Relaxed structures: Ni5O8

In Ni5O8, one O atom in 16 (3-fold site) was replaced by F, S or Cl. All runs used one cell of 26 atoms, in which the atoms and the lattice relaxed.

Ni5O8 (R-3m), spin-polarized, relaxed in PBEsol (doubtful):
{"group": "R-3m", "cell": {"a": 5.632, "c": 14.1}, "sites": [["Ni", "3a", 0, 0, 0], ["Ni", "3b", 0, 0, 0.5], ["Ni", "9d", 0, 0.5, 0.5], ["O", "6c", 0, 0, 0.2339], ["O", "18h", 0.0235, 0.5118, 0.7625]]}

F substituting for O (3-fold site) in Ni5O8 (R-3m), 1 in 16, spin-polarized, relaxed in PBEsol (doubtful):
26
Lattice="-2.8359 -4.8981 0.0016 2.8359 -4.8981 0.0016 2.8359 -1.6358 9.3317" pbc="T T T"
O -1.53 -5.654 1.343
O 1.525 -5.654 1.343
O -0.002 -3.21 1.323
O -0.002 -8.288 1.352
Ni -0.002 -6.53 2.332
Ni -1.399 -4.067 2.301
Ni 1.394 -4.067 2.301
Ni -0.002 -1.651 2.316
O 1.525 -7.407 3.312
O -0.002 -4.77 3.297
O 1.306 -2.509 3.31
F 2.833 -4.956 3.448
Ni -0.002 -3.269 4.651
O 1.519 -8.928 6.003
O 2.833 -6.652 6.006
O 1.312 -4.029 6.001
O -0.002 -6.537 6.051
Ni 1.416 -7.353 6.995
Ni -0.002 -4.903 6.994
Ni 2.833 -4.903 6.998
Ni 1.415 -2.455 6.993
O 2.833 -8.168 7.939
O 1.311 -5.778 7.987
O 4.355 -5.778 7.987
O 2.833 -3.154 7.983
Ni 2.833 -1.639 9.329

Cl substituting for O (3-fold site) in Ni5O8 (R-3m), 1 in 16, spin-polarized, relaxed in PBEsol (doubtful):
26
Lattice="-2.8463 -4.9316 -0.0007 2.8477 -4.9324 0 2.8484 -1.6437 9.3782" pbc="T T T"
O -0.006 -8.345 1.319
O -1.538 -5.691 1.319
O 1.525 -5.692 1.32
O -0.016 -3.293 1.251
Ni -0.006 -6.576 2.301
Ni -1.41 -4.098 2.277
Ni 1.394 -4.098 2.274
Ni -0.008 -1.669 2.274
O 1.54 -7.469 3.262
O -0.007 -4.79 3.262
O 1.292 -2.538 3.26
Cl 2.845 -4.929 3.839
Ni -0.005 -3.287 4.661
O 1.534 -8.975 6.058
O 2.843 -6.707 6.057
O -0.004 -6.574 6.107
O 1.305 -4.042 6.057
Ni 2.843 -9.861 7.045
Ni 1.421 -7.398 7.045
Ni 4.265 -7.398 7.045
Ni 2.843 -4.931 7.065
O 2.843 -8.219 7.985
O 1.317 -5.812 8.036
O 4.368 -5.812 8.036
O 2.842 -3.169 8.036
Ni 5.689 -6.576 9.365
